Relaxed point defects in KZn4P3 (P4/mmm)

Each is one defect in a periodic cell, named by the atoms that it adds and removes. Nearby atoms may have rearranged, and its site needn't be the most stable one. Unless it was free, the lattice is the bulk crystal's, which may come from another functional.

K in place of one P atom (K9P23Zn32, charge -2), relaxed in r2SCAN:
64
Lattice="-8.0278 -8.0278 0 8.0278 -8.0278 0 0 -8.0278 9.9375" pbc="T T T"
K -4.005 -11.922 0
K 4.016 -7.931 0.005
K -0.001 -7.915 0.205
K -0.024 -11.897 0.315
P -2.096 -13.854 1.841
P 2.072 -13.831 1.831
P -5.939 -10.038 1.929
P 5.908 -10.044 1.939
P -2.069 -9.928 2.241
P -2.055 -6.045 2.184
P 2.026 -6.042 2.193
P 2.034 -9.923 2.251
Zn -0.017 -2.525 2.536
Zn 1.762 -15.909 2.938
Zn -1.745 -15.931 2.974
Zn -0.005 -14.198 3.199
Zn -3.909 -14.131 3.362
Zn 3.889 -14.107 3.356
Zn -5.94 -12.055 3.405
Zn 5.922 -12.057 3.409
Zn -1.974 -12.034 3.359
Zn 1.945 -12.027 3.366
Zn -0.017 -6.089 3.427
Zn -4.089 -9.952 3.528
Zn -0.019 -9.983 3.489
Zn 4.054 -9.938 3.539
Zn -2.167 -7.967 3.682
Zn 2.105 -7.963 3.695
K 0.052 -17.172 4.98
P -3.257 -15.994 4.966
P 3.302 -15.983 4.964
P -0.003 -12.29 4.97
P -3.981 -12.035 4.961
P 3.976 -12.033 4.961
P -0.043 -8.028 4.964
P -0.003 -4.084 4.951
Zn 2.133 -7.978 6.22
Zn -2.15 -7.972 6.264
Zn -4.066 -9.971 6.413
Zn 0.003 -9.976 6.449
Zn 4.084 -9.953 6.405
Zn -5.914 -12.084 6.492
Zn 5.931 -12.071 6.493
Zn 0.009 -6.094 6.493
Zn -3.874 -14.14 6.568
Zn 3.908 -14.101 6.577
Zn -1.95 -12.034 6.573
Zn 1.956 -12.028 6.576
Zn 0.014 -14.221 6.741
Zn -1.753 -15.926 6.979
Zn 1.795 -15.908 6.99
Zn 0.009 -18.687 7.346
P -5.97 -14.082 7.726
P 6.002 -14.066 7.741
P -2.043 -9.928 7.694
P 2.059 -9.92 7.684
P -2.072 -18.081 7.983
P 2.095 -18.077 7.974
P -2.065 -13.842 8.1
P 2.109 -13.832 8.111
K 0.014 -11.928 9.635
K 0.004 -7.905 9.71
K 4.011 -19.964 9.922
K -4.012 -15.935 9.928

K in place of one Zn atom (K9P24Zn31, charge -1), loosely relaxed in r2SCAN:
64
Lattice="-8.0278 -8.0278 0 8.0278 -8.0278 0 0 -8.0278 9.9375" pbc="T T T"
K -0.001 -7.995 0.019
K 0 -4.049 0.017
P -2.562 -14.044 1.874
P 2.516 -14.05 1.918
P -6.027 -10.033 2.07
P -2.011 -10.02 2.068
P 1.993 -10.031 2.078
P 6.014 -10.042 2.071
P 1.845 -6.021 2.148
P -1.87 -6.019 2.157
K -0.037 -14.05 3.076
Zn -2.313 -16.002 3.18
Zn -2.306 -12.083 3.194
Zn 2.257 -12.092 3.237
Zn 2.244 -16 3.251
Zn -0.008 -17.915 3.362
Zn -6.103 -12.005 3.407
Zn 6.089 -12.009 3.424
Zn -0.015 -10.186 3.369
Zn -4.023 -10.022 3.393
Zn 4.002 -10.039 3.403
Zn -1.931 -8.057 3.424
Zn 1.918 -8.056 3.413
Zn 4.234 -14.051 3.477
Zn -4.258 -14.044 3.465
Zn -0.01 -6.022 3.544
P 0.006 -20.035 5.018
P 0.033 -16.171 5.047
P -4.05 -12.019 5.004
P 4.057 -12.023 5.013
P -3.966 -8.058 5.014
P 0.004 -8.068 5.02
P 3.99 -8.054 5
P -0.001 -11.927 5.052
Zn -1.97 -16.074 6.51
Zn 2.005 -16.074 6.539
Zn 0.01 -14.046 6.52
Zn -1.991 -12.029 6.52
Zn 2.003 -12.027 6.523
Zn 0.016 -6.028 6.498
Zn 0.023 -18.033 6.599
Zn -3.999 -14.058 6.573
Zn 4.029 -14.059 6.582
Zn -6.025 -12.012 6.598
Zn 6.052 -12.014 6.595
Zn 0.013 -10.075 6.601
Zn -4 -10.037 6.648
Zn 4.032 -10.033 6.637
Zn -1.98 -8.067 6.6
Zn 2.006 -8.063 6.581
P -6.017 -14.055 7.843
P -1.987 -14.053 7.833
P 6.052 -14.052 7.848
P 2.008 -14.047 7.839
P -1.994 -18.054 7.914
P 2.03 -18.06 7.931
P -1.998 -10.048 7.926
P 2.03 -10.039 7.916
K 0.005 -20.014 9.834
K 0.014 -8.085 9.836
K -3.911 -16.064 9.885
K 3.913 -16.073 9.867
K -3.908 -12.04 9.884
K 3.91 -12.014 9.863

Zn in place of one P atom (K8P23Zn33, charge +1), relaxed in r2SCAN:
64
Lattice="-8.0278 -8.0278 0 8.0278 -8.0278 0 0 -8.0278 9.9375" pbc="T T T"
K -0.009 -16.053 0.049
P -2.076 -14.068 2.063
P 1.968 -10.061 2.058
P -2.035 -10.034 2.071
P 5.958 -10.012 2.068
P -2.031 -6.014 2.07
P 1.973 -5.999 2.056
P 1.974 -14.115 2.182
P -6.053 -9.964 2.182
Zn -0.086 -18.116 3.306
Zn -0.092 -13.98 3.3
Zn -0.027 -10.04 3.346
Zn -0.018 -6.005 3.348
Zn -4.058 -14.055 3.359
Zn 4.021 -14.053 3.412
Zn -6.027 -12.035 3.388
Zn -2.05 -12.05 3.357
Zn 1.998 -12.045 3.397
Zn 5.988 -12.031 3.361
Zn -4.008 -10.028 3.416
Zn 3.971 -10.034 3.357
Zn -1.982 -8.021 3.38
Zn 1.946 -8.03 3.355
Zn -2 -16.051 3.524
Zn 2.089 -16.052 3.612
P 3.89 -8.03 4.919
P 0.004 -20.009 4.963
Zn 0 -16.052 4.962
P -0.005 -12.098 4.964
P -4.015 -12.041 4.966
P 4.014 -12.042 4.965
P -3.891 -8.025 5.009
P -0.001 -8.028 4.964
Zn -2.092 -16.058 6.312
Zn 1.999 -16.057 6.404
Zn -4.021 -14.055 6.516
Zn -2.001 -12.045 6.54
Zn 6.03 -12.036 6.531
Zn 4.007 -10.031 6.519
Zn 1.982 -8.034 6.546
Zn 0.09 -18.123 6.622
Zn 0.087 -13.991 6.619
Zn 4.057 -14.05 6.575
Zn 2.04 -12.052 6.566
Zn -5.982 -12.033 6.572
Zn -3.971 -10.028 6.575
Zn 0.018 -10.049 6.58
Zn -1.947 -8.024 6.575
Zn 0.026 -6.015 6.578
P -1.974 -17.993 7.746
P -1.974 -14.118 7.745
P 2.072 -18.04 7.865
P 2.068 -14.069 7.861
P -5.995 -14.049 7.858
P 6.061 -14.02 7.872
P -1.972 -10.054 7.874
P 2.03 -10.04 7.858
K 0 -20.07 9.934
K -4.014 -16.055 9.934
K 0.008 -16.056 9.878
K 4.014 -16.056 9.934
K -4.015 -12.046 9.933
K 0 -12.042 9.934
K 4.014 -12.036 9.931

Zn in place of one P atom (K8P23Zn33, charge +3), relaxed in r2SCAN:
64
Lattice="-8.0278 -8.0278 0 8.0278 -8.0278 0 0 -8.0278 9.9375" pbc="T T T"
K -0.011 -16.053 0.027
P -1.99 -14.052 2.135
P 1.969 -14.051 2.108
P -6.055 -10.029 2.118
P -2.03 -10.042 2.058
P 2.016 -10.038 2.072
P 6.047 -10.022 2.146
P -2.029 -6.002 2.054
P 2.017 -6.01 2.065
Zn -2.14 -16.048 3.346
Zn 2.083 -16.049 3.34
Zn -0.012 -10.012 3.313
Zn -1.984 -8.019 3.324
Zn -0.007 -6.036 3.306
Zn 0.005 -18.14 3.414
Zn -4.039 -14.03 3.398
Zn -0.003 -13.966 3.405
Zn 4.012 -14.027 3.366
Zn -6.015 -12.058 3.403
Zn 6.009 -12.059 3.41
Zn -2.029 -12.017 3.402
Zn 2.011 -12.023 3.392
Zn -4.014 -10.038 3.38
Zn 3.995 -10.049 3.402
Zn 1.982 -8.021 3.357
P 3.967 -16.051 4.937
P -3.967 -16.061 4.99
Zn -0.002 -16.056 4.965
P -8.027 -12.039 4.968
P -4.013 -12.042 4.965
P -0.002 -12.042 4.963
P 4.012 -12.042 4.966
P -0.001 -8.028 4.964
Zn 0.001 -18.144 6.529
Zn -4.013 -14.043 6.547
Zn -0.006 -13.973 6.513
Zn 4.03 -14.033 6.531
Zn -5.999 -12.06 6.527
Zn 6.014 -12.058 6.536
Zn -2.012 -12.024 6.53
Zn 2.017 -12.021 6.524
Zn -3.989 -10.05 6.531
Zn -2.086 -16.062 6.589
Zn 2.14 -16.06 6.581
Zn 4.014 -10.051 6.561
Zn 0.009 -10.019 6.625
Zn -1.982 -8.033 6.57
Zn 1.985 -8.034 6.599
Zn 0.012 -6.044 6.612
P -1.972 -18.059 7.819
P 1.989 -18.054 7.793
P -1.973 -14.055 7.809
P 1.979 -14.058 7.784
P -5.998 -14.038 7.865
P 6.012 -14.045 7.854
P -2.017 -10.044 7.863
P 2.029 -10.048 7.875
K 0 -20.07 9.933
K -4.015 -16.056 9.933
K 0.01 -16.057 9.898
K 4.014 -16.055 9.932
K -4.015 -12.038 9.933
K -0.001 -12.041 9.932
K 4.014 -12.044 9.931

Zn in place of one P atom (K8P23Zn33, charge -1), relaxed in r2SCAN:
64
Lattice="-8.0278 -8.0278 0 8.0278 -8.0278 0 0 -8.0278 9.9375" pbc="T T T"
K -0.001 -8.027 0.053
P -2.079 -14.047 2.008
P 2.05 -14.046 2.027
P -5.979 -10.038 2.018
P 5.953 -10.043 1.994
P -2.005 -10.043 2.109
P 1.98 -10.032 2.115
P -2.01 -6.021 2.108
P 1.985 -6.022 2.12
Zn -0.018 -17.961 3.182
Zn -0.017 -14.149 3.196
Zn -1.916 -16.06 3.429
Zn -4.015 -14.067 3.398
Zn 3.999 -14.064 3.394
Zn -2.006 -12.08 3.368
Zn 1.982 -12.071 3.375
Zn -6.042 -12.007 3.371
Zn 6.02 -12.006 3.357
Zn -0.014 -10.061 3.4
Zn -4.029 -10.018 3.381
Zn 4.013 -10.012 3.375
Zn -2.003 -8.03 3.43
Zn -0.018 -5.989 3.398
Zn 1.916 -16.056 3.473
Zn 1.992 -8.024 3.454
P -0.011 -19.895 4.96
Zn -0.018 -16.07 4.967
P -0.013 -12.222 4.97
P -4.014 -12.043 4.966
P 4.008 -12.043 4.963
P -3.965 -8.035 4.963
P -0.007 -8.033 4.965
P 3.989 -8.036 4.962
Zn -1.919 -16.067 6.501
Zn 1.912 -16.073 6.464
Zn -3.998 -14.073 6.541
Zn 4.003 -14.085 6.539
Zn -6.034 -12.015 6.55
Zn -0.01 -10.079 6.537
Zn -4.018 -10.018 6.538
Zn 4.022 -10.026 6.538
Zn -1.993 -8.042 6.49
Zn 2.002 -8.046 6.473
Zn -0.004 -6.004 6.532
Zn -2.001 -12.078 6.573
Zn 1.995 -12.087 6.563
Zn 6.03 -12.021 6.556
Zn -0.016 -17.974 6.743
Zn -0.01 -14.156 6.736
P -6.03 -14.059 7.801
P 6.029 -14.057 7.818
P -2 -10.04 7.829
P 1.993 -10.044 7.811
P -2.072 -18.085 7.926
P 2.059 -18.074 7.908
P 2.056 -14.063 7.907
P -2.063 -14.047 7.925
K -0.006 -20.075 9.936
K -4.022 -16.06 9.935
K 4.005 -16.061 9.929
K 3.999 -12.053 9.932
K -4.028 -12.049 9.931
K -0.007 -12.048 9.929
K -0.002 -8.028 9.876

Zn in place of one P atom (K8P23Zn33, charge -3), relaxed in r2SCAN:
64
Lattice="-8.0278 -8.0278 0 8.0278 -8.0278 0 0 -8.0278 9.9375" pbc="T T T"
K -0.002 -16.048 0.009
K -0.001 -3.986 0.024
P -2.052 -13.959 1.974
P 2.053 -13.95 1.965
P -6.047 -10.027 2.085
P -2.01 -9.986 2.108
P 1.999 -9.979 2.105
P 6.034 -10.024 2.082
P -2.006 -6.023 2.104
P 2.002 -6.02 2.098
Zn 0.009 -14.178 3.287
Zn 3.976 -14.068 3.349
Zn -1.888 -15.99 3.423
Zn 1.891 -15.989 3.427
Zn -3.984 -14.073 3.352
Zn -6.076 -12.024 3.382
Zn -2.003 -12.037 3.367
Zn 1.997 -12.031 3.359
Zn 6.063 -12.02 3.382
Zn -0.005 -10.111 3.411
Zn -4.057 -10.029 3.363
Zn 4.044 -10.018 3.362
Zn -0.001 -6.123 3.402
Zn -2.025 -8.013 3.473
Zn 2.014 -8.007 3.467
Zn -0.005 -17.994 3.58
Zn 0.005 -16.006 4.968
P -4.008 -12.071 4.964
P 0.001 -12.146 4.964
P 4.005 -12.071 4.962
P -0.002 -8.167 4.964
P -4.021 -8.035 4.961
P 4.012 -8.033 4.961
P -0.001 -4.246 4.97
Zn 0.006 -18.003 6.351
Zn -1.892 -16 6.491
Zn 1.89 -16.009 6.519
Zn 0.004 -10.115 6.521
Zn -2.02 -8.023 6.458
Zn 2.021 -8.025 6.453
Zn -0.003 -6.13 6.535
Zn -3.991 -14.082 6.576
Zn 3.991 -14.088 6.57
Zn -1.996 -12.053 6.557
Zn 2.005 -12.057 6.557
Zn -6.06 -12.031 6.556
Zn 6.069 -12.034 6.554
Zn -4.044 -10.029 6.558
Zn 4.053 -10.034 6.553
Zn -0.001 -14.192 6.663
P -1.986 -18.057 7.838
P -6.027 -14.062 7.83
P 6.025 -14.06 7.831
P -2.003 -9.996 7.818
P 2.012 -9.998 7.815
P 1.999 -18.061 7.853
P -2.061 -13.961 7.959
P 2.065 -13.97 7.961
K -4.012 -19.995 9.931
K 0.001 -20.041 9.898
K 4.015 -20 9.931
K 0.001 -16.052 9.921
K -4.015 -16.007 9.929
K 4.016 -16.023 9.935

Zn in place of one P atom (K8P23Zn33, charge -2, atomic moments summing to 0.6 μB), relaxed in r2SCAN:
64
Lattice="-8.0278 -8.0278 0 8.0278 -8.0278 0 0 -8.0278 9.9375" pbc="T T T"
K 0 -8.031 0.011
K -0.001 -4.006 0.006
P -2.05 -14.01 2.003
P 2.042 -14.006 2.003
P -6.002 -10.043 2.04
P 5.993 -10.039 2.034
P -2.004 -10.007 2.109
P 1.993 -10.007 2.103
P -2.006 -6.025 2.101
P 1.999 -6.026 2.098
Zn -0.002 -14.165 3.279
Zn -0.006 -17.958 3.363
Zn -1.911 -16.035 3.441
Zn 1.909 -16.033 3.446
Zn -3.994 -14.07 3.368
Zn 3.985 -14.064 3.367
Zn -1.989 -12.054 3.364
Zn 1.981 -12.05 3.364
Zn -6.038 -12.019 3.363
Zn 6.029 -12.015 3.358
Zn -0.004 -10.052 3.411
Zn -4.036 -10.017 3.374
Zn 4.026 -10.011 3.368
Zn -0.002 -6.023 3.399
Zn -2.013 -8.01 3.457
Zn 2.002 -8.012 3.451
Zn 0.001 -16.029 4.97
P -4.009 -12.055 4.961
P 0.001 -12.116 4.968
P 4.008 -12.054 4.961
P -0.001 -8.059 4.966
P -3.997 -8.027 4.966
P 3.993 -8.03 4.963
P -0.001 -4.028 4.959
Zn -1.909 -16.04 6.488
Zn 1.908 -16.043 6.503
Zn 0.005 -10.077 6.515
Zn -4.028 -10.022 6.547
Zn 4.035 -10.027 6.548
Zn -2.002 -8.031 6.477
Zn 2.008 -8.03 6.473
Zn 0.002 -6.027 6.525
Zn 0.004 -17.967 6.566
Zn -3.993 -14.076 6.562
Zn 3.999 -14.083 6.566
Zn -1.99 -12.067 6.564
Zn 1.999 -12.07 6.57
Zn -6.034 -12.024 6.554
Zn 6.04 -12.03 6.555
Zn 0.003 -14.175 6.676
P -6.026 -14.06 7.823
P 6.033 -14.063 7.828
P -1.996 -10.022 7.819
P 2.004 -10.022 7.819
P -2.029 -18.08 7.883
P 2.039 -18.079 7.89
P -2.05 -14.013 7.931
P 2.057 -14.017 7.938
K 0.001 -20.065 9.918
K -4.015 -20.046 9.932
K 4.016 -20.045 9.932
K -4.014 -16.043 9.934
K 4.014 -16.048 9.934
K -0.002 -8.036 9.914

Zn in place of one K atom (K7P24Zn33, charge +1), loosely relaxed in r2SCAN:
64
Lattice="-8.0278 -8.0278 0 8.0278 -8.0278 0 0 -8.0278 9.9375" pbc="T T T"
K -4.284 -8.048 0.002
K 3.739 -7.775 0.002
K 0.275 -4.287 0
Zn -1.674 -1.675 0.002
P -2.028 -14.022 2.083
P 2.018 -14.038 2.101
P -6.004 -10.064 2.079
P -2.005 -10.019 2.056
P 1.99 -10.031 2.059
P -1.992 -6.033 2.059
P 6.073 -10 2.188
P 2.03 -6.012 2.152
Zn 2.017 -16.053 3.343
Zn -0.002 -14.016 3.338
Zn -3.999 -10 3.349
Zn 0.108 -18.01 3.446
Zn -1.986 -15.951 3.439
Zn -3.993 -13.994 3.425
Zn 4.025 -14.009 3.362
Zn 6.059 -12.12 3.407
Zn -5.993 -12.027 3.441
Zn -2.007 -12.01 3.359
Zn 2.017 -12.033 3.392
Zn -0.011 -10.005 3.353
Zn 3.948 -9.968 3.366
Zn -2.002 -8.03 3.377
Zn 2.004 -8.034 3.408
Zn 0.003 -6.006 3.381
P 4.079 -11.927 4.908
P 0.005 -19.99 4.967
P -3.981 -15.997 4.967
P 0.012 -15.997 4.961
P 4.042 -15.997 4.971
P -0.004 -11.965 4.972
P -3.955 -11.916 5.023
P 0.011 -7.97 4.984
Zn 2.009 -16.054 6.54
Zn 4.044 -14.002 6.51
Zn -1.969 -12.15 6.529
Zn 2.05 -12.031 6.479
Zn 0.106 -10.003 6.514
Zn -1.981 -7.952 6.505
Zn -0.004 -18.037 6.579
Zn -1.995 -16.081 6.574
Zn -3.991 -14.026 6.57
Zn 0.014 -14.035 6.556
Zn -6.001 -12.034 6.555
Zn 6.04 -12.042 6.571
Zn -4.089 -9.969 6.552
Zn 4.051 -10.022 6.581
Zn 2.027 -8.037 6.589
Zn 0.009 -6.011 6.62
P -5.996 -14.042 7.837
P 2.038 -14.028 7.79
P 2.043 -10.069 7.847
P -1.964 -10.034 7.756
P -1.992 -18.078 7.881
P 1.995 -18.05 7.881
P -1.984 -14.082 7.881
P 6.004 -14.048 7.859
K -0.005 -20.34 9.933
K -3.928 -20.001 9.934
K -0.127 -16.186 9.935
K -4.158 -12.196 9.931
